Relaxed surfaces of Zr4YN5 (I4/m)

Miller indices refer to the conventional cell with roughly a = 7.3 Å, c = 4.6 Å. A slab's termination, or an adsorbate's site, needn't be the most stable one. Unless it was free, the lattice is the bulk crystal's, which may come from another functional.

A (001) slab (25 N, 5 Y and 20 Zr atoms), relaxed in r2SCAN:
50
Lattice="7.3276 0 0 0 7.3276 0 0 0 24.5923" pbc="T T F"
N 0 0 7.593
N 2.925 1.392 7.649
N 5.936 2.925 7.649
Y 3.664 3.664 7.559
N 1.392 4.402 7.649
N 4.402 5.936 7.649
Zr 5.13 0.71 7.801
Zr 0.71 2.197 7.801
Zr 6.617 5.13 7.801
Zr 2.197 6.617 7.801
N 3.664 3.664 9.898
Y 0 0 10
N 5.08 0.734 9.978
Zr 2.932 1.485 9.976
N 0.734 2.248 9.978
Zr 5.843 2.932 9.976
Zr 1.485 4.395 9.976
N 6.594 5.08 9.978
Zr 4.395 5.843 9.976
N 2.248 6.594 9.978
N 0 0 12.296
Zr 5.113 0.757 12.296
N 2.922 1.409 12.296
Zr 0.757 2.215 12.296
N 5.918 2.922 12.296
Y 3.664 3.664 12.296
N 1.409 4.405 12.296
Zr 6.571 5.113 12.296
N 4.405 5.918 12.296
Zr 2.215 6.571 12.296
Y 0 0 14.592
N 5.08 0.734 14.615
Zr 2.932 1.485 14.617
N 0.734 2.248 14.615
Zr 5.843 2.932 14.617
Zr 1.485 4.395 14.617
N 6.594 5.08 14.615
Zr 4.395 5.843 14.617
N 2.248 6.594 14.615
N 3.664 3.664 14.694
Zr 5.13 0.71 16.791
Zr 0.71 2.197 16.791
Zr 6.617 5.13 16.791
Zr 2.197 6.617 16.791
N 2.925 1.392 16.943
N 5.936 2.925 16.943
N 1.392 4.402 16.943
N 4.402 5.936 16.943
N 0 0 17
Y 3.664 3.664 17.034

A (310) slab (25 N, 5 Y and 20 Zr atoms), relaxed in r2SCAN:
50
Lattice="4.6461 0 0 2.3231 11.5859 0 0 0 24.6711" pbc="T T F"
Y 2.323 4.638 7.583
N 4.646 0.004 7.663
N 2.323 2.237 7.671
N 4.646 4.624 7.714
N 2.323 7.03 7.683
N 4.646 9.26 7.679
Zr 4.646 2.254 7.84
Zr 4.646 7.033 7.824
Zr 4.646 11.55 7.846
Zr 2.323 9.285 7.862
N 2.323 0.007 10.02
Zr 2.323 2.351 10.004
N 4.646 2.365 10.005
N 2.323 4.625 9.973
Zr 4.646 4.653 9.973
Zr 2.323 6.911 10.015
N 4.646 6.958 9.969
N 2.323 9.218 10.027
Zr 4.646 9.264 10.034
Y 0 -0.001 10.075
N 2.323 2.341 12.272
Zr 4.646 2.334 12.294
Zr 2.323 4.641 12.346
N 4.646 4.585 12.294
N 2.323 6.952 12.336
Y 4.646 6.952 12.336
Zr 2.323 9.262 12.325
N 4.646 9.318 12.378
N 2.323 11.562 12.399
Zr 4.646 11.57 12.377
Y 2.323 2.318 14.596
Zr 4.646 4.639 14.637
N 2.323 4.685 14.644
N 4.646 2.311 14.651
N 4.646 6.945 14.703
Zr 2.323 6.992 14.656
N 2.323 9.278 14.698
Zr 4.646 9.25 14.698
N 4.646 11.538 14.667
Zr 2.323 11.552 14.667
Zr 2.323 0.063 16.831
Zr 4.646 2.353 16.825
Zr 2.323 4.618 16.809
Zr 4.646 6.87 16.847
N 4.646 0.08 17
N 2.323 2.313 17.008
N 4.646 4.643 16.993
N 2.323 6.873 16.988
N 4.646 9.279 16.957
Y 2.323 9.265 17.088
